Relaxed structures from a DFT study of interstitial H at the single Shockley stacking fault (3,1) on (0001) in SiC (P63mc); 4H polytype

They can include metastable forms, forms that only their symmetry keeps from distorting, and reference structures, such as a clean host or a free molecule. Many lattices were held, and may come from another functional. Learned potentials proposed many of the starting structures, and made any amorphous part.

A periodic cell with the fault and a point defect at one site (144 C, 1 H and 144 Si atoms, charge +1), relaxed in r2SCAN:
289
Lattice="9.2277 -5.3276 0 0 10.6552 0 -1.538 -0.8879 30.2142" pbc="T T T"
Si 4.616 -2.665 -0.001
Si 7.692 -2.665 -0.001
Si 0.003 -0.001 -0.001
Si 3.078 -0.002 -0.001
Si 6.154 -0.001 -0.001
Si 1.54 2.663 -0.001
Si 4.616 2.662 -0.001
Si 7.692 2.663 -0.001
Si 0.002 5.326 -0.001
Si 3.078 5.326 -0.001
Si 6.154 5.326 -0.001
Si 1.54 7.99 -0.001
C 4.616 -2.666 1.894
C 7.692 -2.665 1.894
C 0.003 -0.002 1.894
C 3.078 -0.002 1.894
C 6.154 -0.002 1.894
C 1.54 2.662 1.894
C 4.616 2.662 1.894
C 7.693 2.662 1.894
C 0.002 5.326 1.894
C 3.078 5.326 1.894
C 6.154 5.326 1.894
C 1.54 7.99 1.894
Si 7.692 -4.441 2.514
Si 3.078 -1.778 2.514
Si 6.154 -1.778 2.514
Si 1.54 0.886 2.514
Si 4.616 0.886 2.514
Si 7.692 0.886 2.514
Si 0.002 3.55 2.514
Si 3.078 3.55 2.514
Si 6.154 3.55 2.514
Si 1.54 6.214 2.514
Si 4.616 6.214 2.514
Si 0.003 8.878 2.514
C 7.692 -4.443 4.404
C 3.077 -1.779 4.405
C 6.154 -1.779 4.405
C 1.54 0.885 4.405
C 4.615 0.885 4.405
C 7.691 0.885 4.405
C 0.002 3.548 4.404
C 3.077 3.548 4.405
C 6.153 3.549 4.405
C 1.54 6.213 4.405
C 4.616 6.213 4.405
C 0.002 8.876 4.405
Si 6.154 -3.555 5.03
Si 1.539 -0.891 5.03
Si 4.615 -0.891 5.03
Si 7.692 -0.891 5.03
Si 0.002 1.773 5.031
Si 3.077 1.773 5.03
Si 6.153 1.773 5.031
Si 1.539 4.436 5.03
Si 4.615 4.436 5.03
Si 7.691 4.436 5.03
Si 0.001 7.1 5.03
Si 3.077 7.101 5.03
C 6.153 -3.556 6.928
C 1.539 -0.891 6.93
C 4.615 -0.891 6.928
C 7.692 -0.892 6.928
C 0.001 1.772 6.93
C 3.076 1.772 6.93
C 6.152 1.772 6.929
C 1.539 4.436 6.929
C 4.613 4.436 6.929
C 7.69 4.436 6.928
C 0.001 7.1 6.928
C 3.077 7.101 6.928
Si 7.691 -4.444 7.545
Si 3.077 -1.779 7.545
Si 6.154 -1.78 7.543
Si 1.539 0.884 7.545
Si 4.614 0.884 7.546
Si 7.69 0.884 7.544
Si 0.002 3.548 7.546
Si 3.075 3.548 7.547
Si 6.152 3.548 7.544
Si 1.539 6.212 7.544
Si 4.614 6.212 7.544
Si 0 8.876 7.544
C 7.691 -4.443 9.441
C 3.077 -1.778 9.442
C 6.153 -1.779 9.437
C 1.538 0.884 9.444
C 4.613 0.884 9.443
C 7.69 0.884 9.437
C 0.003 3.547 9.443
C 3.075 3.547 9.444
C 6.152 3.549 9.437
C 1.539 6.212 9.437
C 4.614 6.212 9.437
C 0 8.876 9.44
Si 4.617 -2.668 10.059
Si 7.69 -2.666 10.061
Si -0.001 -0.004 10.06
Si 3.076 -0.003 10.064
Si 6.153 -0.004 10.061
Si 1.539 2.658 10.067
Si 4.616 2.661 10.063
Si 7.688 2.66 10.059
Si 0.001 5.326 10.06
Si 3.076 5.326 10.061
Si 6.151 5.324 10.06
Si 1.539 7.987 10.06
C 4.619 -2.669 11.957
C 7.69 -2.665 11.961
C -0.003 -0.007 11.973
C 3.074 -0.003 11.981
C 6.152 -0.004 11.96
C 1.538 2.651 11.987
C 4.616 2.662 11.962
C 7.689 2.659 11.958
C 0.002 5.327 11.958
C 3.076 5.324 11.96
C 6.152 5.324 11.959
C 1.54 7.987 11.96
Si 7.681 -4.439 12.575
Si 3.083 -1.79 12.569
Si 6.152 -1.777 12.58
Si 1.529 0.869 12.554
Si 4.623 0.89 12.58
Si 7.69 0.885 12.578
Si -0.006 3.557 12.575
Si 3.084 3.553 12.58
Si 6.155 3.55 12.581
Si 1.54 6.211 12.579
Si 4.616 6.211 12.578
Si -0.003 8.864 12.57
C 7.684 -4.437 14.466
C 3.1 -1.794 14.461
C 6.154 -1.773 14.471
C 1.551 0.918 14.52
C 4.629 0.89 14.47
C 7.69 0.892 14.469
C -0.005 3.581 14.465
C 3.088 3.569 14.469
C 6.16 3.556 14.472
C 1.543 6.216 14.471
C 4.621 6.215 14.469
C -0.006 8.867 14.463
Si 6.144 -3.546 15.103
Si 1.553 -1.034 15.092
Si 4.626 -0.885 15.105
Si 7.68 -0.873 15.104
Si 3.151 1.826 15.104
Si 6.165 1.783 15.104
Si -0.084 1.85 15.094
Si 1.545 4.448 15.105
Si 4.629 4.449 15.104
Si 7.691 4.442 15.105
Si -0.001 7.086 15.103
Si 3.087 7.083 15.104
H 1.404 0.692 15.6
C 6.154 -3.552 16.986
C 1.543 -0.895 16.972
C 4.62 -0.89 16.986
C 7.692 -0.886 16.987
C -0.001 1.78 16.975
C 3.082 1.778 16.981
C 6.155 1.776 16.987
C 1.541 4.442 16.986
C 4.618 4.44 16.987
C 7.691 4.438 16.986
C 0.002 7.102 16.986
C 3.08 7.102 16.986
Si 4.617 -2.666 17.625
Si 7.685 -2.659 17.628
Si -0.009 -0.005 17.624
Si 3.09 -0.004 17.623
Si 6.156 0.002 17.626
Si 1.542 2.673 17.623
Si 4.623 2.668 17.629
Si 7.692 2.662 17.625
Si 0.001 5.327 17.626
Si 3.081 5.326 17.625
Si 6.153 5.328 17.626
Si 1.541 7.979 17.629
C 4.617 -2.664 19.511
C 7.693 -2.664 19.511
C 0.004 0 19.506
C 3.078 0 19.506
C 6.154 0 19.512
C 1.541 2.663 19.507
C 4.617 2.664 19.512
C 7.693 2.663 19.51
C 0.003 5.327 19.511
C 3.079 5.327 19.511
C 6.155 5.327 19.511
C 1.541 7.992 19.51
Si 6.154 -3.553 20.148
Si 1.541 -0.888 20.146
Si 4.617 -0.889 20.147
Si 7.692 -0.887 20.148
Si 0.003 1.777 20.146
Si 3.079 1.776 20.146
Si 6.155 1.775 20.148
Si 1.541 4.44 20.147
Si 4.617 4.44 20.148
Si 7.692 4.438 20.146
Si 0.002 7.102 20.147
Si 3.08 7.102 20.147
C 6.154 -3.553 22.034
C 1.539 -0.888 22.032
C 4.615 -0.888 22.033
C 7.691 -0.889 22.034
C 0.002 1.775 22.032
C 3.077 1.775 22.032
C 6.154 1.775 22.034
C 1.54 4.438 22.033
C 4.616 4.439 22.034
C 7.692 4.439 22.033
C 0.002 7.102 22.034
C 3.078 7.103 22.034
Si 4.616 -2.664 22.664
Si 7.691 -2.665 22.664
Si 0.002 -0.001 22.663
Si 3.077 -0.001 22.663
Si 6.153 -0.001 22.664
Si 1.54 2.663 22.663
Si 4.615 2.663 22.663
Si 7.692 2.663 22.664
Si 0.002 5.326 22.664
Si 3.078 5.327 22.664
Si 6.154 5.327 22.664
Si 1.54 7.991 22.663
C 4.616 -2.665 24.546
C 7.692 -2.666 24.546
C 0.002 -0.001 24.545
C 3.077 -0.001 24.546
C 6.153 -0.002 24.546
C 1.54 2.662 24.545
C 4.615 2.662 24.546
C 7.692 2.662 24.546
C 0.002 5.326 24.546
C 3.077 5.326 24.546
C 6.154 5.326 24.546
C 1.539 7.99 24.546
Si 7.692 -4.441 25.18
Si 3.078 -1.777 25.18
Si 6.154 -1.777 25.18
Si 1.54 0.887 25.18
Si 4.615 0.886 25.18
Si 7.691 0.886 25.18
Si 6.154 3.55 25.18
Si 0.002 3.55 25.18
Si 3.077 3.55 25.18
Si 1.54 6.214 25.18
Si 4.616 6.214 25.18
Si 0.002 8.878 25.18
C 7.692 -4.442 27.071
C 3.078 -1.778 27.071
C 6.154 -1.778 27.071
C 1.54 0.886 27.071
C 4.616 0.886 27.071
C 7.691 0.886 27.071
C 0.002 3.55 27.072
C 3.078 3.55 27.071
C 6.154 3.55 27.072
C 1.54 6.214 27.072
C 4.616 6.214 27.071
C 0.002 8.878 27.071
Si 4.616 -2.666 27.696
Si 7.692 -2.666 27.696
Si 0.002 -0.002 27.696
Si 3.078 -0.002 27.696
Si 6.154 -0.002 27.696
Si 1.54 2.662 27.696
Si 4.616 2.662 27.697
Si 7.692 2.662 27.696
Si 0.002 5.326 27.696
Si 3.078 5.326 27.696
Si 6.154 5.326 27.697
Si 1.54 7.99 27.697
C 4.616 -2.665 29.583
C 7.692 -2.665 29.583
C 0.003 -0.001 29.583
C 3.078 -0.001 29.583
C 6.154 -0.001 29.583
C 1.541 2.662 29.583
C 4.616 2.663 29.583
C 7.692 2.663 29.583
C 0.002 5.326 29.583
C 3.078 5.326 29.583
C 6.154 5.327 29.584
C 1.54 7.99 29.583

A periodic cell with the fault and a point defect at one site (144 C, 1 H and 144 Si atoms, charge +1), relaxed in r2SCAN:
289
Lattice="9.2277 -5.3276 0 0 10.6552 0 -1.538 -0.8879 30.2142" pbc="T T T"
Si 4.614 -2.665 0.001
Si 7.69 -2.665 0.001
Si 3.076 -0.002 0.001
Si 6.152 -0.001 0.001
Si 1.538 2.662 0.001
Si 4.614 2.662 0.001
Si 7.69 2.663 0.001
Si 0.001 5.326 0.001
Si 3.076 5.326 0.001
Si 6.152 5.326 0.001
Si 1.539 7.99 0.001
Si 0 10.654 0.001
C 4.615 -2.667 1.894
C 7.69 -2.667 1.894
C 0 -0.004 1.894
C 3.076 -0.004 1.894
C 6.152 -0.003 1.894
C 1.538 2.66 1.894
C 4.614 2.66 1.894
C 7.69 2.66 1.894
C 0.001 5.324 1.894
C 3.077 5.324 1.894
C 6.152 5.324 1.893
C 1.539 7.988 1.894
Si 7.69 -4.444 2.515
Si 3.077 -1.78 2.515
Si 6.152 -1.78 2.515
Si 1.538 0.884 2.515
Si 4.614 0.884 2.515
Si 7.69 0.884 2.515
Si 0 3.548 2.515
Si 3.076 3.548 2.515
Si 6.152 3.548 2.515
Si 1.539 6.212 2.515
Si 4.614 6.212 2.515
Si 0.001 8.875 2.515
C 7.689 -4.446 4.403
C 3.076 -1.782 4.403
C 6.152 -1.782 4.404
C 1.538 0.882 4.404
C 4.614 0.882 4.403
C 7.69 0.882 4.403
C 0 3.545 4.403
C 3.076 3.546 4.403
C 6.152 3.546 4.403
C 1.538 6.209 4.403
C 4.614 6.209 4.403
C 0 8.873 4.403
Si 6.152 -3.558 5.03
Si 1.538 -0.895 5.03
Si 4.614 -0.895 5.03
Si 7.69 -0.895 5.03
Si -0.001 1.769 5.03
Si 3.076 1.769 5.029
Si 6.152 1.769 5.03
Si 1.538 4.433 5.03
Si 4.614 4.433 5.03
Si 7.69 4.433 5.03
Si 0 7.097 5.03
Si 3.076 7.097 5.03
C 6.151 -3.56 6.926
C 1.538 -0.896 6.926
C 4.614 -0.896 6.926
C 7.689 -0.896 6.926
C -0.001 1.767 6.926
C 3.076 1.767 6.926
C 6.152 1.768 6.926
C 1.537 4.431 6.926
C 4.614 4.431 6.926
C 7.69 4.431 6.926
C 0 7.095 6.926
C 3.076 7.095 6.926
Si 7.689 -4.448 7.543
Si 3.076 -1.785 7.543
Si 6.152 -1.785 7.543
Si 1.537 0.879 7.542
Si 4.614 0.879 7.542
Si 7.69 0.88 7.543
Si -0.001 3.543 7.543
Si 3.076 3.543 7.543
Si 6.152 3.544 7.543
Si 1.538 6.207 7.544
Si 4.614 6.207 7.544
Si 0 8.87 7.543
C 7.69 -4.448 9.436
C 3.077 -1.786 9.436
C 6.153 -1.786 9.436
C 1.538 0.879 9.436
C 4.616 0.879 9.436
C 7.692 0.879 9.435
C 0 3.543 9.436
C 3.077 3.543 9.436
C 6.154 3.543 9.437
C 1.538 6.206 9.437
C 4.615 6.206 9.437
C 0.001 8.87 9.436
Si 4.615 -2.674 10.06
Si 7.691 -2.673 10.06
Si -0.002 -0.01 10.056
Si 3.077 -0.011 10.055
Si 6.156 -0.01 10.056
Si 1.537 2.656 10.056
Si 4.616 2.655 10.056
Si 7.691 2.654 10.06
Si 0.001 5.319 10.061
Si 3.077 5.32 10.058
Si 6.153 5.319 10.061
Si 1.539 7.982 10.06
C 4.616 -2.675 11.961
C 7.692 -2.675 11.96
C -0.004 -0.013 11.956
C 3.077 -0.011 11.957
C 6.159 -0.013 11.956
C 1.538 2.654 11.958
C 4.617 2.654 11.958
C 7.691 2.653 11.96
C 0.002 5.318 11.962
C 3.078 5.32 11.961
C 6.153 5.318 11.962
C 1.539 7.981 11.961
Si 7.69 -4.449 12.579
Si 3.078 -1.789 12.576
Si 6.155 -1.788 12.577
Si 1.53 0.873 12.551
Si 4.625 0.873 12.552
Si 7.693 0.879 12.579
Si -0.001 3.543 12.577
Si 3.078 3.546 12.559
Si 6.157 3.543 12.577
Si 1.539 6.206 12.579
Si 4.617 6.206 12.579
Si 0.001 8.867 12.577
C 7.693 -4.449 14.475
C 3.079 -1.788 14.471
C 6.156 -1.788 14.471
C 1.522 0.864 14.459
C 4.633 0.864 14.46
C 7.69 0.879 14.476
C 0 3.543 14.473
C 3.079 3.53 14.469
C 6.158 3.543 14.472
C 1.541 6.203 14.475
C 4.615 6.203 14.476
C 0.001 8.867 14.472
Si 3.076 1.71 14.928
Si 6.155 -3.561 15.099
Si 1.536 -0.912 15.091
Si 4.621 -0.912 15.091
Si 7.689 -0.895 15.1
Si -0.007 1.775 15.1
Si 6.162 1.775 15.1
Si 1.528 4.432 15.097
Si 4.63 4.432 15.097
Si 7.695 4.433 15.1
Si 0.002 7.094 15.099
Si 3.078 7.091 15.1
H 3.113 2.722 16.36
C 6.151 -3.549 16.988
C 1.543 -0.876 16.979
C 4.618 -0.877 16.98
C 7.693 -0.888 16.99
C -0.005 1.774 16.993
C 3.078 1.832 17.03
C 6.163 1.774 16.993
C 1.54 4.434 16.995
C 4.619 4.432 16.996
C 7.693 4.44 16.99
C 0.008 7.107 16.988
C 3.079 7.102 16.989
Si 4.614 -2.664 17.625
Si 7.682 -2.661 17.628
Si -0.003 0.001 17.628
Si 3.082 -0.024 17.607
Si 6.162 0 17.628
Si 7.704 2.667 17.628
Si 0 5.335 17.628
Si 3.079 5.331 17.635
Si 6.159 5.335 17.628
Si 1.545 7.992 17.625
Si 1.471 2.685 17.685
Si 4.69 2.685 17.691
C 4.615 -2.655 19.512
C 7.691 -2.659 19.517
C 0.001 0.006 19.515
C 3.08 0.023 19.49
C 6.157 0.006 19.515
C 1.531 2.672 19.542
C 4.627 2.673 19.545
C 7.694 2.669 19.517
C 0.003 5.335 19.516
C 3.079 5.332 19.521
C 6.155 5.335 19.517
C 1.543 8 19.512
Si 1.539 -0.879 20.145
Si 4.619 -0.879 20.146
Si 6.153 -3.544 20.153
Si 7.694 -0.883 20.154
Si -0.008 1.777 20.166
Si 3.079 1.786 20.16
Si 6.166 1.777 20.167
Si 7.692 4.444 20.154
Si 1.538 4.454 20.164
Si 4.62 4.455 20.165
Si 0.005 7.111 20.153
Si 3.079 7.111 20.152
C 6.153 -3.545 22.04
C 1.543 -0.88 22.033
C 4.613 -0.88 22.033
C 7.691 -0.883 22.04
C -0.001 1.78 22.046
C 3.078 1.781 22.041
C 6.157 1.78 22.047
C 1.539 4.447 22.046
C 4.616 4.447 22.046
C 7.691 4.445 22.04
C 0.003 7.11 22.039
C 3.078 7.109 22.038
Si 4.615 -2.657 22.668
Si 7.689 -2.658 22.673
Si 0.002 0.004 22.671
Si 3.078 0.005 22.67
Si 6.154 0.004 22.671
Si 1.538 2.67 22.673
Si 4.618 2.669 22.673
Si 7.694 2.67 22.673
Si 0.001 5.334 22.672
Si 3.078 5.335 22.674
Si 6.155 5.334 22.673
Si 1.541 7.998 22.668
C 4.615 -2.659 24.549
C 1.54 7.996 24.549
C 7.69 -2.66 24.553
C 0.002 0.003 24.551
C 3.077 0.004 24.55
C 6.152 0.003 24.551
C 1.539 2.668 24.552
C 4.615 2.668 24.552
C 7.692 2.668 24.552
C 0.001 5.332 24.552
C 3.077 5.332 24.553
C 6.154 5.332 24.552
Si 7.692 -4.436 25.186
Si 3.078 -1.772 25.185
Si 6.153 -1.772 25.186
Si 1.539 0.891 25.186
Si 4.615 0.891 25.186
Si 7.691 0.892 25.186
Si 0.001 3.556 25.187
Si 3.077 3.556 25.187
Si 6.154 3.556 25.187
Si 1.539 6.22 25.185
Si 4.616 6.22 25.186
Si 0.002 8.883 25.186
C 7.691 -4.439 27.075
C 3.077 -1.774 27.075
C 6.152 -1.775 27.075
C 1.539 0.889 27.075
C 4.614 0.889 27.075
C 7.69 0.889 27.075
C 0.001 3.553 27.075
C 3.076 3.553 27.075
C 6.153 3.553 27.076
C 1.539 6.217 27.074
C 4.615 6.217 27.074
C 0.001 8.88 27.075
Si 4.615 -2.663 27.701
Si 7.69 -2.663 27.701
Si 0.001 0.001 27.701
Si 3.077 0.001 27.701
Si 6.153 0.001 27.701
Si 1.539 2.664 27.701
Si 4.614 2.665 27.701
Si 7.691 2.665 27.701
Si 0.001 5.329 27.7
Si 3.077 5.329 27.701
Si 6.153 5.329 27.701
Si 1.539 7.992 27.701
C 4.614 -2.665 29.585
C 7.69 -2.665 29.585
C 0 -0.001 29.585
C 3.076 -0.001 29.586
C 6.152 -0.001 29.585
C 1.538 2.662 29.585
C 4.614 2.663 29.585
C 7.691 2.663 29.586
C 0.001 5.326 29.585
C 3.077 5.327 29.585
C 6.153 5.327 29.585
C 1.539 7.99 29.585

A periodic cell with the fault and a point defect at one site (144 C, 1 H and 144 Si atoms, charge +1), relaxed in r2SCAN:
289
Lattice="9.2277 -5.3276 0 0 10.6552 0 -1.538 -0.8879 30.2142" pbc="T T T"
C 4.611 -2.66 1.89
C 7.683 -2.642 1.886
C -0.01 0.033 1.938
C 3.085 0.003 1.885
C 6.147 0.001 1.887
C 7.668 2.648 1.878
C 1.544 2.695 1.882
C 4.613 2.667 1.889
C -0.001 5.331 1.888
C 3.078 5.332 1.887
C 6.139 5.329 1.888
C 1.549 7.981 1.88
Si 7.618 -4.387 2.516
Si 3.08 -1.773 2.521
Si 6.141 -1.765 2.519
Si 4.624 0.895 2.519
Si 7.681 0.869 2.519
Si 1.622 0.962 2.508
Si -0.003 3.563 2.521
Si 3.087 3.568 2.519
Si 6.142 3.555 2.521
Si 1.543 6.2 2.518
Si 4.604 6.223 2.519
Si -0.011 8.735 2.505
H 0.124 -0.199 3.02
C 7.686 -4.437 4.395
C 3.078 -1.776 4.4
C 6.15 -1.774 4.401
C 1.54 0.892 4.389
C 4.614 0.889 4.401
C 7.687 0.888 4.401
C -0.001 3.556 4.401
C 3.076 3.554 4.401
C 6.148 3.551 4.4
C 1.538 6.215 4.4
C 4.612 6.217 4.402
C -0.002 8.874 4.385
Si 6.145 -3.547 5.044
Si 1.549 -0.892 5.039
Si 4.615 -0.886 5.04
Si 7.687 -0.888 5.041
Si -0.002 1.786 5.038
Si 3.082 1.781 5.043
Si 6.15 1.775 5.041
Si 1.538 4.44 5.041
Si 4.611 4.442 5.041
Si 7.677 4.437 5.037
Si -0.001 7.092 5.044
Si 3.076 7.103 5.04
C 6.15 -3.552 6.927
C 1.535 -0.888 6.921
C 4.612 -0.888 6.926
C 7.688 -0.888 6.926
C -0.001 1.775 6.922
C 3.074 1.775 6.926
C 6.15 1.775 6.926
C 1.537 4.44 6.926
C 4.612 4.44 6.927
C 7.689 4.439 6.921
C -0.001 7.104 6.926
C 3.074 7.104 6.926
Si 7.688 -4.44 7.555
Si 3.075 -1.776 7.556
Si 6.15 -1.775 7.558
Si 1.536 0.889 7.556
Si 4.613 0.887 7.557
Si 7.687 0.887 7.558
Si -0.001 3.552 7.557
Si 3.074 3.552 7.558
Si 6.15 3.551 7.556
Si 1.538 6.215 7.558
Si 4.612 6.215 7.558
Si -0.002 8.879 7.556
C 7.689 -4.44 9.436
C 3.074 -1.776 9.437
C 6.15 -1.776 9.438
C 1.537 0.887 9.436
C 4.613 0.887 9.438
C 7.689 0.887 9.438
C -0.001 3.55 9.437
C 3.075 3.551 9.438
C 6.152 3.552 9.437
C 1.537 6.215 9.438
C 4.613 6.215 9.438
C -0.001 8.879 9.436
Si 4.613 -2.664 10.074
Si 7.689 -2.664 10.074
Si -0.001 -0.001 10.073
Si 3.075 0 10.073
Si 6.151 -0.001 10.074
Si 1.537 2.663 10.074
Si 4.613 2.663 10.074
Si 7.689 2.663 10.074
Si -0.001 5.327 10.074
Si 3.075 5.327 10.074
Si 6.151 5.327 10.074
Si 1.537 7.991 10.074
C 4.613 -2.664 11.963
C 7.689 -2.665 11.963
C 0 -0.001 11.963
C 3.075 -0.001 11.962
C 6.151 -0.001 11.963
C 1.537 2.663 11.963
C 4.614 2.663 11.963
C 7.69 2.663 11.963
C -0.001 5.327 11.963
C 3.075 5.327 11.963
C 6.152 5.327 11.963
C 1.537 7.991 11.963
Si 7.689 -4.44 12.59
Si 3.076 -1.776 12.59
Si 6.151 -1.777 12.59
Si 1.538 0.887 12.59
Si 4.613 0.887 12.59
Si 7.689 0.887 12.59
Si 0 3.551 12.59
Si 3.076 3.551 12.59
Si 6.152 3.551 12.59
Si 1.537 6.215 12.59
Si 4.613 6.215 12.59
Si 0 8.879 12.59
C 7.691 -4.44 14.476
C 3.077 -1.776 14.476
C 6.153 -1.777 14.476
C 1.539 0.888 14.476
C 4.615 0.888 14.475
C 7.69 0.887 14.476
C 0.001 3.551 14.476
C 3.076 3.552 14.476
C 6.152 3.552 14.476
C 1.538 6.216 14.476
C 4.615 6.215 14.475
C 0.001 8.879 14.476
Si 6.153 -3.552 15.102
Si 1.539 -0.888 15.102
Si 4.615 -0.888 15.102
Si 7.691 -0.888 15.102
Si 0.001 1.775 15.102
Si 3.077 1.776 15.102
Si 6.153 1.776 15.102
Si 1.539 4.44 15.102
Si 4.614 4.44 15.102
Si 7.691 4.439 15.102
Si 0 7.103 15.102
Si 3.076 7.103 15.102
C 6.153 -3.552 16.989
C 1.539 -0.888 16.989
C 4.615 -0.888 16.989
C 7.691 -0.888 16.99
C 0.001 1.775 16.99
C 3.077 1.775 16.989
C 6.152 1.776 16.989
C 1.539 4.439 16.99
C 4.615 4.44 16.989
C 7.691 4.44 16.99
C 0.001 7.103 16.989
C 3.077 7.103 16.989
Si 4.615 -2.664 17.619
Si 7.691 -2.664 17.619
Si 0.001 -0.001 17.619
Si 3.077 0 17.619
Si 6.153 0 17.619
Si 1.539 2.663 17.619
Si 4.615 2.664 17.619
Si 7.69 2.663 17.619
Si 0.001 5.328 17.619
Si 3.077 5.327 17.619
Si 6.153 5.327 17.619
Si 1.539 7.991 17.619
C 4.615 -2.664 19.513
C 7.691 -2.665 19.513
C 0.001 -0.001 19.513
C 3.077 -0.001 19.513
C 6.153 -0.001 19.513
C 1.539 2.663 19.513
C 4.615 2.663 19.513
C 7.691 2.663 19.513
C 0.001 5.327 19.513
C 3.077 5.327 19.513
C 6.153 5.327 19.513
C 1.539 7.991 19.513
Si 6.153 -3.553 20.139
Si 1.539 -0.889 20.139
Si 4.615 -0.889 20.139
Si 7.691 -0.889 20.139
Si 0.001 1.775 20.139
Si 3.077 1.775 20.139
Si 6.153 1.775 20.139
Si 1.539 4.439 20.139
Si 4.615 4.439 20.139
Si 7.691 4.439 20.139
Si 0.001 7.103 20.139
Si 3.077 7.103 20.139
C 6.153 -3.553 22.035
C 1.539 -0.889 22.035
C 4.615 -0.89 22.036
C 7.691 -0.89 22.035
C 0.001 1.774 22.035
C 3.077 1.775 22.035
C 6.153 1.774 22.035
C 1.539 4.438 22.036
C 4.615 4.438 22.035
C 7.691 4.438 22.035
C 0.001 7.102 22.035
C 3.077 7.102 22.035
Si 4.615 -2.666 22.654
Si 7.691 -2.666 22.654
Si 0.001 -0.001 22.654
Si 3.077 -0.001 22.654
Si 6.153 -0.002 22.654
Si 1.539 2.662 22.654
Si 4.616 2.663 22.654
Si 7.691 2.662 22.654
Si 0.001 5.326 22.654
Si 3.077 5.327 22.654
Si 6.153 5.326 22.654
Si 1.539 7.99 22.654
C 4.615 -2.667 24.547
C 7.691 -2.667 24.547
C 0.001 -0.002 24.548
C 3.077 -0.002 24.547
C 6.154 -0.002 24.547
C 1.54 2.661 24.547
C 4.616 2.662 24.547
C 7.691 2.662 24.548
C 0.002 5.326 24.547
C 3.079 5.326 24.547
C 6.154 5.325 24.548
C 1.539 7.99 24.547
Si 7.692 -4.442 25.172
Si 3.078 -1.778 25.17
Si 6.154 -1.778 25.17
Si 1.539 0.885 25.172
Si 4.616 0.886 25.17
Si 7.692 0.886 25.17
Si 0.002 3.549 25.17
Si 3.078 3.55 25.17
Si 6.154 3.55 25.171
Si 1.54 6.213 25.17
Si 4.617 6.212 25.173
Si 0.002 8.877 25.171
C 7.692 -4.443 27.075
C 3.079 -1.779 27.07
C 6.154 -1.779 27.069
C 1.538 0.884 27.075
C 4.616 0.886 27.069
C 7.692 0.886 27.073
C 0.002 3.549 27.069
C 3.078 3.549 27.069
C 6.155 3.549 27.075
C 1.541 6.213 27.07
C 4.62 6.211 27.077
C 0.002 8.876 27.074
Si 4.617 -2.666 27.686
Si 7.692 -2.664 27.685
Si 0.001 -0.004 27.687
Si 3.079 -0.003 27.685
Si 6.153 -0.004 27.683
Si 1.54 2.662 27.685
Si 4.614 2.661 27.685
Si 7.693 2.661 27.684
Si 0.004 5.324 27.684
Si 3.078 5.324 27.686
Si 6.158 5.322 27.691
Si 1.543 7.988 27.685
C 4.617 -2.667 29.579
C 7.692 -2.664 29.58
C 0.001 -0.004 29.599
C 3.079 -0.001 29.578
C 6.154 -0.004 29.577
C 1.541 2.663 29.577
C 4.614 2.662 29.58
C 7.693 2.658 29.593
C 0.003 5.323 29.577
C 3.08 5.326 29.579
C 6.164 5.319 29.607
C 1.543 7.989 29.58
Si 3.08 -3.554 30.207
Si 6.154 -3.545 30.207
Si 1.55 -0.892 30.203
Si 4.615 -0.891 30.204
Si 0.003 1.786 30.201
Si 3.076 1.774 30.206
Si 6.144 1.766 30.195
Si -1.536 4.44 30.205
Si 1.542 4.438 30.204
Si 4.609 4.435 30.208
Si 0.012 7.093 30.197
Si -1.526 9.751 30.182
